Relaxed crystal structures

UTi (Pmma), relaxed in PBEsol:
{"group": "Pmma", "cell": {"a": 4.688, "b": 2.764, "c": 16.091}, "sites": [["Ti", "2f", 0.25, 0.5, 0.0455], ["Ti", "2e", 0.25, 0, 0.8844], ["Ti", "2e", 0.25, 0, 0.3732], ["U", "2f", 0.25, 0.5, 0.2067], ["U", "2f", 0.25, 0.5, 0.7116], ["U", "2f", 0.25, 0.5, 0.543]]}

UTi (P6/mmm), relaxed in r2SCAN:
{"group": "P6/mmm", "cell": {"a": 4.735, "c": 11.198}, "sites": [["Ti", "2c", "1/3", "2/3", 0], ["U", "4h", "1/3", "2/3", 0.2586], ["U", "2d", "1/3", "2/3", 0.5], ["Ti", "2e", 0, 0, 0.1227], ["Ti", "2e", 0, 0, 0.3738]]}
